Relaxed crystal structures

Ni5In (P6/mmm), relaxed in r2SCAN:
{"group": "P6/mmm", "cell": {"a": 4.667, "c": 4.02}, "sites": [["In", "1a", 0, 0, 0], ["Ni", "2c", "1/3", "2/3", 0], ["Ni", "3g", 0.5, 0, 0.5]]}
